Relaxed structures from a DFT study of these cases:
- bis(ethylcyclopentadienyl)ruthenium adsorbed on a full inhibitor layer of trichloro(propyl)silane (bound by Si(nPr)Cl3 → SiC3H7Cl2* + Cl*; 2.0 per nm²) on bare Cu(111)
- the reaction Ru(EtCp)2 → C14H17Ru* + H* (by C-H scission; Ru(EtCp)2 = bis(ethylcyclopentadienyl)ruthenium) at a full inhibitor layer of trichloro(propyl)silane (bound by Si(nPr)Cl3 → SiC3H7Cl2* + Cl*; 2.0 per nm²) on bare Cu(111)
- the reaction Ru(EtCp)2 → Ru(EtCp)* + EtCp* (Ru(EtCp)2 = bis(ethylcyclopentadienyl)ruthenium) at a full inhibitor layer of trichloro(propyl)silane (bound by Si(nPr)Cl3 → SiC3H7Cl2* + Cl*; 2.0 per nm²) on bare Cu(111)
- the reaction [Cl]* + Ru(EtCp)2 → EtCp* + [Cl]Ru(EtCp) (Ru(EtCp)2 = bis(ethylcyclopentadienyl)ruthenium) at a full inhibitor layer of trichloro(propyl)silane (bound by Si(nPr)Cl3 → SiC3H7Cl2* + Cl*; 2.0 per nm²) on bare Cu(111)
- bis(ethylcyclopentadienyl)ruthenium adsorbed on a full inhibitor layer of trichloro(propyl)silane (bound by Si(nPr)Cl3 → SiC3H7Cl2* + Cl*; 2.0 per nm²), less one molecule per cell, on bare Cu(111)
- the reaction Ru(EtCp)2 → Ru(EtCp)* + EtCp* (Ru(EtCp)2 = bis(ethylcyclopentadienyl)ruthenium) at a full inhibitor layer of trichloro(propyl)silane (bound by Si(nPr)Cl3 → SiC3H7Cl2* + Cl*; 2.0 per nm²), less one molecule per cell, on bare Cu(111)
- the reaction Ru(EtCp)2 → C14H17Ru* + H* (by C-H scission; Ru(EtCp)2 = bis(ethylcyclopentadienyl)ruthenium) at a full inhibitor layer of trichloro(propyl)silane (bound by Si(nPr)Cl3 → SiC3H7Cl2* + Cl*; 2.0 per nm²), less one molecule per cell, on bare Cu(111)
- the reaction [Cl]* + Ru(EtCp)2 → EtCp* + [Cl]Ru(EtCp) (Ru(EtCp)2 = bis(ethylcyclopentadienyl)ruthenium) at a full inhibitor layer of trichloro(propyl)silane (bound by Si(nPr)Cl3 → SiC3H7Cl2* + Cl*; 2.0 per nm²), less one molecule per cell, on bare Cu(111)

They can include metastable forms and reference structures, such as a clean host or a free molecule. Learned potentials proposed many of the starting structures, and made any amorphous part.

A slab (C20Cl6Cu108H32RuSi2), relaxed in r2SCAN+rVV10 with the first 54 atoms held:
169
Lattice="13.0813 0 0 -6.5407 11.3288 0 0 0 27.5" pbc="T T F"
Cu 2.907 0 6
Cu 7.267 0 6
Cu 11.628 0 6
Cu 0.727 1.259 6
Cu 5.087 1.259 6
Cu 9.448 1.259 6
Cu -1.454 2.518 6
Cu 2.907 2.518 6
Cu 7.267 2.518 6
Cu 0.727 3.776 6
Cu 5.087 3.776 6
Cu 9.448 3.776 6
Cu -1.454 5.035 6
Cu 2.907 5.035 6
Cu 7.267 5.035 6
Cu -3.634 6.294 6
Cu 0.727 6.294 6
Cu 5.087 6.294 6
Cu -1.454 7.553 6
Cu 2.907 7.553 6
Cu 7.267 7.553 6
Cu -3.634 8.811 6
Cu 0.727 8.811 6
Cu 5.087 8.811 6
Cu -5.814 10.07 6
Cu -1.453 10.07 6
Cu 2.907 10.07 6
Cu 1.454 0 8.055
Cu 5.814 0 8.055
Cu 10.174 0 8.055
Cu -0.727 1.259 8.055
Cu 3.634 1.259 8.055
Cu 7.994 1.259 8.055
Cu 1.454 2.518 8.055
Cu 5.814 2.518 8.055
Cu 10.174 2.518 8.055
Cu -0.727 3.776 8.055
Cu 3.634 3.776 8.055
Cu 7.994 3.776 8.055
Cu -2.907 5.035 8.055
Cu 1.454 5.035 8.055
Cu 5.814 5.035 8.055
Cu -0.727 6.294 8.055
Cu 3.634 6.294 8.055
Cu 7.994 6.294 8.055
Cu -2.907 7.553 8.055
Cu 1.454 7.553 8.055
Cu 5.814 7.553 8.055
Cu -5.087 8.811 8.055
Cu -0.727 8.811 8.055
Cu 3.634 8.811 8.055
Cu -2.907 10.07 8.055
Cu 1.454 10.07 8.055
Cu 5.814 10.07 8.055
Cu 2.172 1.249 10.073
Cu 10.897 1.246 10.103
Cu 6.528 1.253 10.111
Cu -0.018 2.519 10.111
Cu 4.357 2.5 10.097
Cu 8.716 2.489 10.114
Cu 2.162 3.769 10.092
Cu 6.538 3.761 10.092
Cu 10.904 3.757 10.118
Cu -0.01 5.034 10.087
Cu 4.355 5.023 10.08
Cu 8.711 5.022 10.078
Cu -2.18 6.279 10.114
Cu 2.163 6.273 10.102
Cu 6.541 6.296 10.095
Cu -0.012 7.526 10.123
Cu 4.371 7.543 10.101
Cu 8.714 7.553 10.102
Cu -2.191 8.8 10.093
Cu 2.179 8.794 10.076
Cu 6.528 8.807 10.096
Cu -4.37 10.046 10.116
Cu -0.02 10.053 10.096
Cu 4.371 10.056 10.122
Cu -2.174 11.313 10.115
Cu 2.186 11.324 10.1
Cu 6.532 11.308 10.119
Cu 2.894 0.021 12.088
Cu 0.753 1.265 12.091
Cu 2.888 2.519 12.109
Cu 5.078 3.77 12.103
Cu 9.406 3.775 12.098
Cu 2.925 5.014 12.118
Cu 7.247 5.033 12.125
Cu 5.08 6.252 12.12
Cu 9.408 6.253 12.089
Cu -1.447 7.512 12.134
Cu 2.905 7.526 12.099
Cu 0.753 8.803 12.093
Cu 2.883 10.032 12.098
Cu 0.723 11.311 12.107
Cu 9.405 1.241 12.178
Cu 5.073 1.258 12.176
Cu -1.443 2.507 12.167
Cu 7.251 2.522 12.154
Cu 0.72 3.797 12.17
Cu -1.465 5.009 12.173
Cu 0.743 6.272 12.203
Cu 7.245 7.548 12.163
Cu -3.659 8.788 12.158
Cu 5.064 8.771 12.193
Cu -1.445 10.078 12.154
Cu 7.265 10.052 12.187
Cu 5.088 11.283 12.151
Cl 10.952 1.19 14.037
Cl -2.191 8.698 14.015
Si 0.073 4.754 14.219
Si 6.946 8.472 14.254
H 4.473 2.57 14.535
H 0.886 9.654 14.457
H 2.444 2.787 14.558
C 5.357 1.985 14.725
H 7.974 5.547 14.742
Cl -1.989 4.899 14.822
Cl -5.521 10.46 14.835
H -1.977 11.217 14.833
C 5.407 0.559 14.893
C 6.68 2.5 14.937
H 6.965 3.54 14.899
Cl 0.753 6.678 14.881
Cl 4.901 8.492 14.887
H 3.159 5.112 14.954
C 6.761 0.188 15.216
C 7.537 1.394 15.233
H 8.594 1.459 15.441
H 0.112 2.667 15.427
C 0.723 10.128 15.443
C 2.2 3.239 15.534
C 0.711 3.578 15.544
H 6.464 5.774 15.612
C 7.777 7.494 15.628
H -4.231 7.707 15.569
C 7.539 5.989 15.651
H 2.841 10.525 15.708
C 3.119 4.424 15.805
H -0.063 9.536 15.917
H 4.139 4.093 16.015
C 2.013 10.056 16.243
H 2.386 2.449 16.27
H 2.29 9.018 16.431
H 0.424 4.03 16.502
H 7.411 7.953 16.555
H 2.771 5.002 16.666
Ru 5.975 1.51 16.758
H -2.25 9.87 16.783
H 8.028 4.258 16.884
C 8.158 5.343 16.886
H 9.227 5.559 16.94
H 1.9 10.565 17.203
H 2.76 0.364 17.607
H -3.607 9.227 17.708
H 7.695 5.737 17.796
C -2.704 9.836 17.775
H 3.733 2.838 18.1
C 4.622 2.259 18.298
C -3.038 11.237 18.269
C 4.677 0.83 18.378
H -2.01 9.327 18.446
C 5.927 2.785 18.53
H 6.201 3.828 18.53
C 6.037 0.481 18.664
C 6.808 1.683 18.753
H -0.121 10.807 18.778
H 7.867 1.743 18.952
H -3.513 11.17 19.256

A slab (C6Cl6Cu108H14Si2), relaxed in r2SCAN+rVV10 with the first 54 atoms held:
136
Lattice="13.0813 0 0 -6.5407 11.3288 0 0 0 25" pbc="T T F"
Cu 2.907 0 6
Cu 7.267 0 6
Cu 11.628 0 6
Cu 0.727 1.259 6
Cu 5.087 1.259 6
Cu 9.448 1.259 6
Cu -1.454 2.518 6
Cu 2.907 2.518 6
Cu 7.267 2.518 6
Cu 0.727 3.776 6
Cu 5.087 3.776 6
Cu 9.448 3.776 6
Cu -1.454 5.035 6
Cu 2.907 5.035 6
Cu 7.267 5.035 6
Cu -3.634 6.294 6
Cu 0.727 6.294 6
Cu 5.087 6.294 6
Cu -1.454 7.553 6
Cu 2.907 7.553 6
Cu 7.267 7.553 6
Cu -3.634 8.811 6
Cu 0.727 8.811 6
Cu 5.087 8.811 6
Cu -5.814 10.07 6
Cu -1.453 10.07 6
Cu 2.907 10.07 6
Cu 1.454 0 8.056
Cu 5.814 0 8.056
Cu 10.174 0 8.056
Cu -0.727 1.259 8.056
Cu 3.634 1.259 8.056
Cu 7.994 1.259 8.056
Cu 1.454 2.518 8.056
Cu 5.814 2.518 8.056
Cu 10.174 2.518 8.056
Cu -0.727 3.776 8.056
Cu 3.634 3.776 8.056
Cu 7.994 3.776 8.056
Cu -2.907 5.035 8.056
Cu 1.454 5.035 8.056
Cu 5.814 5.035 8.056
Cu -0.727 6.294 8.056
Cu 3.634 6.294 8.056
Cu 7.994 6.294 8.056
Cu -2.907 7.553 8.056
Cu 1.454 7.553 8.056
Cu 5.814 7.553 8.056
Cu -5.087 8.811 8.056
Cu -0.727 8.811 8.056
Cu 3.634 8.811 8.056
Cu -2.907 10.07 8.056
Cu 1.454 10.07 8.056
Cu 5.814 10.07 8.056
Cu 2.174 1.248 10.078
Cu 6.533 1.25 10.085
Cu 10.894 1.248 10.106
Cu -0.02 2.515 10.107
Cu 4.353 2.505 10.086
Cu 8.72 2.492 10.107
Cu 2.165 3.761 10.088
Cu 6.536 3.765 10.087
Cu 10.907 3.762 10.126
Cu -0.013 5.036 10.095
Cu 4.357 5.02 10.084
Cu 8.713 5.024 10.08
Cu -2.176 6.284 10.122
Cu 2.164 6.272 10.099
Cu 6.542 6.29 10.087
Cu -0.012 7.528 10.129
Cu 4.37 7.545 10.097
Cu 8.716 7.558 10.106
Cu -2.186 8.803 10.104
Cu 2.177 8.797 10.078
Cu 6.529 8.813 10.087
Cu -4.371 10.047 10.126
Cu -0.021 10.056 10.101
Cu 4.368 10.057 10.127
Cu -2.176 11.305 10.108
Cu 2.183 11.328 10.101
Cu 6.529 11.307 10.121
Cu 2.905 0.021 12.1
Cu 7.253 -0.001 12.118
Cu 0.756 1.26 12.089
Cu 5.082 1.266 12.126
Cu 2.908 2.508 12.124
Cu 7.239 2.511 12.126
Cu 0.729 3.786 12.14
Cu 5.083 3.753 12.124
Cu 9.4 3.775 12.1
Cu 2.93 5.005 12.109
Cu 7.244 5.018 12.128
Cu 5.078 6.249 12.108
Cu 9.405 6.258 12.091
Cu 2.907 7.532 12.094
Cu 7.235 7.549 12.132
Cu 0.748 8.813 12.097
Cu 2.877 10.04 12.099
Cu 9.392 1.25 12.184
Cu -1.441 2.51 12.173
Cu -1.471 5.016 12.196
Cu 0.748 6.276 12.199
Cu -1.449 7.52 12.156
Cu -3.653 8.783 12.172
Cu 5.076 8.772 12.197
Cu -1.439 10.102 12.186
Cu 7.267 10.058 12.199
Cu 5.086 11.292 12.157
Cl 10.893 1.205 14.022
Cl -2.145 8.787 14.022
Si 0.278 4.642 14.228
Si 6.717 8.403 14.22
H 2.417 2.372 14.438
H 7.245 5.364 14.388
H 3.37 4.674 14.76
Cl -1.761 4.913 14.836
Cl 1.067 6.55 14.818
Cl 4.685 8.568 14.87
Cl -5.585 10.293 14.853
C 2.311 2.884 15.412
H 5.868 5.748 15.405
C 6.964 5.774 15.375
H 8.549 7.259 15.356
H 0.165 2.611 15.504
C 0.891 3.433 15.536
H 4.398 3.455 15.508
C 7.459 7.213 15.473
C 3.412 3.923 15.558
H 2.446 2.097 16.161
H 7.2 3.842 16.329
H 8.631 4.872 16.424
H 0.754 3.941 16.499
H 3.332 4.457 16.508
C 7.539 4.872 16.457
H 7.223 7.636 16.458
H 7.234 5.209 17.45

A slab (C6Cl6Cu108H14Si2), relaxed in r2SCAN+rVV10 with the first 54 atoms held:
136
Lattice="13.0813 0 0 -6.5407 11.3288 0 0 0 25" pbc="T T F"
Cu 2.907 0 6
Cu 7.267 0 6
Cu 11.628 0 6
Cu 0.727 1.259 6
Cu 5.087 1.259 6
Cu 9.448 1.259 6
Cu -1.454 2.518 6
Cu 2.907 2.518 6
Cu 7.267 2.518 6
Cu 0.727 3.776 6
Cu 5.087 3.776 6
Cu 9.448 3.776 6
Cu -1.454 5.035 6
Cu 2.907 5.035 6
Cu 7.267 5.035 6
Cu -3.634 6.294 6
Cu 0.727 6.294 6
Cu 5.087 6.294 6
Cu -1.454 7.553 6
Cu 2.907 7.553 6
Cu 7.267 7.553 6
Cu -3.634 8.811 6
Cu 0.727 8.811 6
Cu 5.087 8.811 6
Cu -5.814 10.07 6
Cu -1.453 10.07 6
Cu 2.907 10.07 6
Cu 1.454 0 8.056
Cu 5.814 0 8.056
Cu 10.174 0 8.056
Cu -0.727 1.259 8.056
Cu 3.634 1.259 8.056
Cu 7.994 1.259 8.056
Cu 1.454 2.518 8.056
Cu 5.814 2.518 8.056
Cu 10.174 2.518 8.056
Cu -0.727 3.776 8.056
Cu 3.634 3.776 8.056
Cu 7.994 3.776 8.056
Cu -2.907 5.035 8.056
Cu 1.454 5.035 8.056
Cu 5.814 5.035 8.056
Cu -0.727 6.294 8.056
Cu 3.634 6.294 8.056
Cu 7.994 6.294 8.056
Cu -2.907 7.553 8.056
Cu 1.454 7.553 8.056
Cu 5.814 7.553 8.056
Cu -5.087 8.811 8.056
Cu -0.727 8.811 8.056
Cu 3.634 8.811 8.056
Cu -2.907 10.07 8.056
Cu 1.454 10.07 8.056
Cu 5.814 10.07 8.056
Cu 2.168 1.248 10.099
Cu 6.539 1.242 10.087
Cu 10.903 1.266 10.113
Cu -0.008 2.487 10.115
Cu 4.366 2.514 10.109
Cu 8.714 2.512 10.084
Cu -2.173 3.766 10.122
Cu 2.16 3.766 10.089
Cu 6.53 3.754 10.085
Cu -0.01 5.032 10.083
Cu 4.366 5.008 10.114
Cu 8.721 5.041 10.105
Cu -2.184 6.282 10.133
Cu 2.171 6.279 10.09
Cu 6.534 6.279 10.081
Cu -0.027 7.542 10.126
Cu 4.355 7.529 10.092
Cu 8.71 7.538 10.116
Cu -2.194 8.799 10.1
Cu 2.177 8.794 10.088
Cu 6.54 8.809 10.125
Cu -4.369 10.058 10.128
Cu 0 10.057 10.086
Cu 4.352 10.057 10.082
Cu -2.207 11.317 10.112
Cu 2.178 11.313 10.088
Cu 6.535 11.321 10.106
Cu 9.423 1.237 12.119
Cu 5.112 1.251 12.122
Cu 2.921 2.535 12.092
Cu 7.272 2.482 12.119
Cu 9.438 3.742 12.11
Cu 0.721 3.768 12.125
Cu 2.887 5.035 12.12
Cu 7.249 4.991 12.098
Cu 0.743 6.29 12.132
Cu 5.056 6.28 12.127
Cu 2.895 7.539 12.13
Cu 7.213 7.52 12.131
Cu -3.656 8.832 12.128
Cu 0.743 8.809 12.129
Cu 5.033 8.793 12.121
Cu -1.412 10.083 12.104
Cu 2.887 10.052 12.132
Cu 0.737 11.314 12.133
Cu 5.033 11.296 12.1
Cu 2.969 0.019 12.176
Cu 0.722 1.262 12.162
Cu 11.612 2.489 12.225
Cu 5.083 3.758 12.217
Cu -1.436 5.005 12.168
Cu 9.422 6.231 12.181
Cu -1.409 7.555 12.187
Cu 7.196 10.018 12.17
Cl -3.008 7.653 13.985
Cl -5.055 11.199 13.999
Si 0.034 3.576 14.281
Si 6.883 4.98 14.31
Cl 11.649 2.102 14.817
H 2.111 2.464 14.933
Cl 5.151 3.887 14.926
Cl 6.467 6.938 15.004
H 8.409 3.279 15.08
H 9.168 4.859 15.091
Cl -0.85 5.312 15.082
H 2.104 4.174 15.323
C 1.507 3.254 15.395
C 8.259 4.322 15.393
H 0.641 1.983 16.898
C 1.209 2.916 16.854
C 8.063 4.413 16.905
H 7.156 3.872 17.191
H 7.905 5.457 17.189
H 3.131 1.995 17.25
H 0.572 3.69 17.292
H 9.421 2.797 17.411
H 10.174 4.389 17.398
C 2.492 2.777 17.667
H 3.062 3.708 17.661
C 9.262 3.849 17.66
H 2.275 2.518 18.705
H 9.12 3.923 18.739

A slab (C20Cl6Cu108H32RuSi2), relaxed in r2SCAN+rVV10 with the first 54 atoms held:
169
Lattice="13.0813 0 0 -6.5407 11.3288 0 0 0 27.5" pbc="T T F"
Cu 2.907 0 6
Cu 7.267 0 6
Cu 11.628 0 6
Cu 0.727 1.259 6
Cu 5.087 1.259 6
Cu 9.448 1.259 6
Cu -1.454 2.518 6
Cu 2.907 2.518 6
Cu 7.267 2.518 6
Cu 0.727 3.776 6
Cu 5.087 3.776 6
Cu 9.448 3.776 6
Cu -1.454 5.035 6
Cu 2.907 5.035 6
Cu 7.267 5.035 6
Cu -3.634 6.294 6
Cu 0.727 6.294 6
Cu 5.087 6.294 6
Cu -1.454 7.553 6
Cu 2.907 7.553 6
Cu 7.267 7.553 6
Cu -3.634 8.811 6
Cu 0.727 8.811 6
Cu 5.087 8.811 6
Cu -5.814 10.07 6
Cu -1.453 10.07 6
Cu 2.907 10.07 6
Cu 1.454 0 8.055
Cu 5.814 0 8.055
Cu 10.174 0 8.055
Cu -0.727 1.259 8.055
Cu 3.634 1.259 8.055
Cu 7.994 1.259 8.055
Cu 1.454 2.518 8.055
Cu 5.814 2.518 8.055
Cu 10.174 2.518 8.055
Cu -0.727 3.776 8.055
Cu 3.634 3.776 8.055
Cu 7.994 3.776 8.055
Cu -2.907 5.035 8.055
Cu 1.454 5.035 8.055
Cu 5.814 5.035 8.055
Cu -0.727 6.294 8.055
Cu 3.634 6.294 8.055
Cu 7.994 6.294 8.055
Cu -2.907 7.553 8.055
Cu 1.454 7.553 8.055
Cu 5.814 7.553 8.055
Cu -5.087 8.811 8.055
Cu -0.727 8.811 8.055
Cu 3.634 8.811 8.055
Cu -2.907 10.07 8.055
Cu 1.454 10.07 8.055
Cu 5.814 10.07 8.055
Cu 4.336 0.008 10.137
Cu 2.156 1.246 10.089
Cu 10.893 1.269 10.101
Cu -0.013 2.502 10.118
Cu 4.359 2.492 10.093
Cu 8.69 2.499 10.095
Cu -2.176 3.77 10.101
Cu 2.153 3.777 10.078
Cu 6.549 3.762 10.128
Cu 0 5.05 10.094
Cu 4.365 4.999 10.101
Cu 8.707 5.034 10.122
Cu -2.186 6.282 10.117
Cu 2.169 6.283 10.096
Cu 6.545 6.279 10.098
Cu -0.016 7.533 10.093
Cu 4.368 7.516 10.079
Cu 8.708 7.532 10.121
Cu -2.181 8.8 10.088
Cu 2.202 8.794 10.061
Cu 6.542 8.798 10.118
Cu -4.362 10.048 10.107
Cu -0.001 10.083 10.086
Cu 4.346 10.061 10.078
Cu 2.155 11.304 10.136
Cu 6.533 11.32 10.09
Cu 6.519 1.223 10.17
Cu 0.736 8.818 12.02
Cu 9.458 1.233 12.103
Cu 2.845 2.55 12.058
Cu 5.062 3.746 12.138
Cu 0.703 3.81 12.14
Cu 9.446 3.752 12.094
Cu -1.423 5.01 12.137
Cu 2.901 5.023 12.113
Cu 5.08 6.238 12.12
Cu 2.957 7.505 12.117
Cu -3.631 8.828 12.11
Cu 5.049 8.785 12.086
Cu 7.204 10.033 12.122
Cu -1.421 10.084 12.091
Cu -3.659 11.318 12.143
Cu 5.04 11.308 12.076
Cu 0.686 1.284 12.153
Cu 4.981 1.257 12.237
Cu 7.288 2.469 12.169
Cu 11.6 2.505 12.213
Cu 7.245 5.039 12.229
Cu 9.445 6.227 12.162
Cu 0.792 6.334 12.236
Cu 7.224 7.54 12.178
Cu -1.351 7.553 12.151
Cu 2.915 10.027 12.202
Cu 0.773 11.271 12.347
Cl -2.837 7.594 13.921
Cl -5.251 11.236 14.024
Ru 1.884 8.538 14.136
C 6.895 1.977 14.213
C 5.485 2.263 14.151
H 5.057 3.253 14.269
Si 0.119 3.762 14.323
H 7.668 2.714 14.401
Si 7.202 5.71 14.432
C 4.792 1.062 14.486
C 7.031 0.6 14.575
H 5.047 10.153 14.563
H 3.733 0.998 14.686
H 4.503 7.451 14.695
C 5.742 0.059 14.808
Cl 7.113 7.842 14.757
H -0.937 9.242 14.814
H 7.965 0.141 14.865
Cl 11.671 2.384 14.931
H 2.445 3.889 15.033
H 9.53 5.039 14.981
H 1.844 2.248 15.053
Cl -0.608 5.509 15.249
C 3.62 7.838 15.171
H 3.864 11.262 15.23
C 1.603 3.268 15.371
H 2.349 6.013 15.44
H -3.274 10.072 15.36
C 4.392 10.324 15.425
C 8.596 5.098 15.548
C 3.41 9.21 15.533
C -1.099 10.092 15.492
C 2.484 7.072 15.581
Cl 5.53 5.187 15.65
H 8.313 4.064 15.788
C -2.487 10.016 16.111
C 1.558 7.967 16.197
C 2.133 9.272 16.17
H -0.358 9.964 16.284
H -3.827 6.839 16.62
H 0.588 7.7 16.589
H -2.611 9.072 16.644
H 1.69 10.173 16.568
H 5.961 11.258 16.583
C 5.237 10.451 16.695
H -2.638 10.83 16.825
C 1.457 3.325 16.889
C 8.803 5.87 16.852
H 5.781 9.525 16.89
H 0.575 2.752 17.193
H 1.275 4.356 17.204
H 2.862 1.731 17.314
H 3.589 3.337 17.296
H 7.835 6.083 17.318
H -2.43 4.868 17.387
C 2.697 2.776 17.587
H 4.609 10.666 17.562
C 9.683 5.102 17.832
H 9.212 4.158 18.117
H 2.602 2.83 18.673
H -3.225 5.679 18.743

A slab (C20Cl6Cu108H32RuSi2), relaxed in r2SCAN+rVV10 with the first 54 atoms held:
169
Lattice="13.0813 0 0 -6.5407 11.3288 0 0 0 27.5" pbc="T T F"
Cu 2.907 0 6
Cu 7.267 0 6
Cu 11.628 0 6
Cu 0.727 1.259 6
Cu 5.087 1.259 6
Cu 9.448 1.259 6
Cu -1.454 2.518 6
Cu 2.907 2.518 6
Cu 7.267 2.518 6
Cu 0.727 3.776 6
Cu 5.087 3.776 6
Cu 9.448 3.776 6
Cu -1.454 5.035 6
Cu 2.907 5.035 6
Cu 7.267 5.035 6
Cu -3.634 6.294 6
Cu 0.727 6.294 6
Cu 5.087 6.294 6
Cu -1.454 7.553 6
Cu 2.907 7.553 6
Cu 7.267 7.553 6
Cu -3.634 8.811 6
Cu 0.727 8.811 6
Cu 5.087 8.811 6
Cu -5.814 10.07 6
Cu -1.453 10.07 6
Cu 2.907 10.07 6
Cu 1.454 0 8.055
Cu 5.814 0 8.055
Cu 10.174 0 8.055
Cu -0.727 1.259 8.055
Cu 3.634 1.259 8.055
Cu 7.994 1.259 8.055
Cu 1.454 2.518 8.055
Cu 5.814 2.518 8.055
Cu 10.174 2.518 8.055
Cu -0.727 3.776 8.055
Cu 3.634 3.776 8.055
Cu 7.994 3.776 8.055
Cu -2.907 5.035 8.055
Cu 1.454 5.035 8.055
Cu 5.814 5.035 8.055
Cu -0.727 6.294 8.055
Cu 3.634 6.294 8.055
Cu 7.994 6.294 8.055
Cu -2.907 7.553 8.055
Cu 1.454 7.553 8.055
Cu 5.814 7.553 8.055
Cu -5.087 8.811 8.055
Cu -0.727 8.811 8.055
Cu 3.634 8.811 8.055
Cu -2.907 10.07 8.055
Cu 1.454 10.07 8.055
Cu 5.814 10.07 8.055
Cu 2.154 8.768 10.034
Cu 4.39 10.055 10.045
Cu 8.678 0.015 10.06
Cu 6.506 1.229 10.143
Cu 10.898 1.233 10.104
Cu 2.167 1.251 10.106
Cu 0.002 2.499 10.124
Cu 4.352 2.498 10.101
Cu 8.71 2.491 10.102
Cu -2.173 3.765 10.105
Cu 2.165 3.775 10.063
Cu 6.541 3.76 10.088
Cu -0.008 5.027 10.121
Cu 4.354 5.032 10.093
Cu 8.719 5.023 10.09
Cu -2.192 6.273 10.1
Cu 2.17 6.288 10.122
Cu 6.524 6.282 10.087
Cu -0.021 7.528 10.122
Cu 4.355 7.549 10.124
Cu 8.712 7.515 10.107
Cu -2.163 8.81 10.122
Cu 6.544 8.795 10.138
Cu -4.369 10.066 10.091
Cu -0.005 10.076 10.13
Cu 6.536 11.322 10.12
Cu -2.186 11.323 10.151
Cu 2.865 10.034 11.892
Cu 7.264 2.502 12.125
Cu 11.61 2.471 12.138
Cu 2.878 2.562 12.084
Cu 9.429 3.701 12.097
Cu 5.073 3.802 12.092
Cu 2.912 5.041 12.112
Cu 7.257 5.013 12.13
Cu -3.649 8.783 12.059
Cu 0.753 8.782 12.11
Cu -3.638 11.319 12.133
Cu 9.479 1.197 12.182
Cu 0.694 1.267 12.181
Cu 5.023 1.324 12.228
Cu 0.735 3.763 12.158
Cu -1.449 4.958 12.154
Cu 9.417 6.248 12.156
Cu 0.768 6.293 12.19
Cu 5.067 6.291 12.154
Cu -1.435 7.548 12.15
Cu 7.252 7.506 12.169
Cu 2.928 7.59 12.225
Cu 5.073 8.793 12.21
Cu 7.233 10.003 12.159
Cu -1.448 10.06 12.22
Cu 0.786 11.306 12.225
Cu 5.051 11.287 12.183
Cl -2.16 6.233 13.979
Cl -5.131 11.225 14.038
Ru 3.726 10.034 14.074
C 4.707 0.667 14.343
C 7.012 0.741 14.285
C 5.819 1.543 14.311
Si 7.28 5.435 14.342
C 0.066 10.705 14.315
Si 0.998 4.001 14.387
C -1.364 10.634 14.374
H 8.012 1.095 14.494
H 5.772 2.602 14.53
H -3.028 9.251 14.502
H 0.722 9.867 14.503
H 3.701 0.966 14.588
H 3.306 3.335 14.813
Cl 1.2 6.087 14.889
H 9.26 4.131 14.956
H -1.474 8.602 14.976
C -2.099 9.495 15.03
Cl 7.838 7.355 15.063
H 6.308 9.348 15.137
H 7.766 3.262 15.25
Cl 5.313 5.289 15.168
H 12.066 0.599 15.319
H 2.136 2.128 15.348
C 2.374 3.199 15.378
C 8.261 4.229 15.401
C 5.337 9.693 15.44
Cl -0.726 3.403 15.459
C 4.922 11.06 15.534
H 4.228 7.787 15.823
C 4.232 8.867 15.813
C 3.566 11.067 15.978
H 9.503 0.619 16.148
H 1.398 8.471 16.153
C 3.132 9.716 16.166
C -2.44 9.807 16.489
H -3.14 10.642 16.556
C 2.565 3.646 16.826
H 2.843 4.703 16.847
C 1.836 9.269 16.759
H 1.129 10.102 16.757
C 8.366 4.532 16.894
H 4.594 2.902 17.013
H 8.992 5.417 17.036
H -2.903 8.937 16.959
H -1.542 10.07 17.054
H 9.94 3.091 17.287
H 7.378 4.782 17.295
H 1.616 3.563 17.364
H 3.36 1.759 17.548
C 3.634 2.817 17.53
H 8.306 2.472 17.565
C 8.949 3.352 17.665
H 2.706 7.895 18.198
C 2.035 8.755 18.187
H 3.778 3.145 18.561
H 1.08 8.446 18.616
H 9.043 3.576 18.729
H 2.466 9.527 18.826
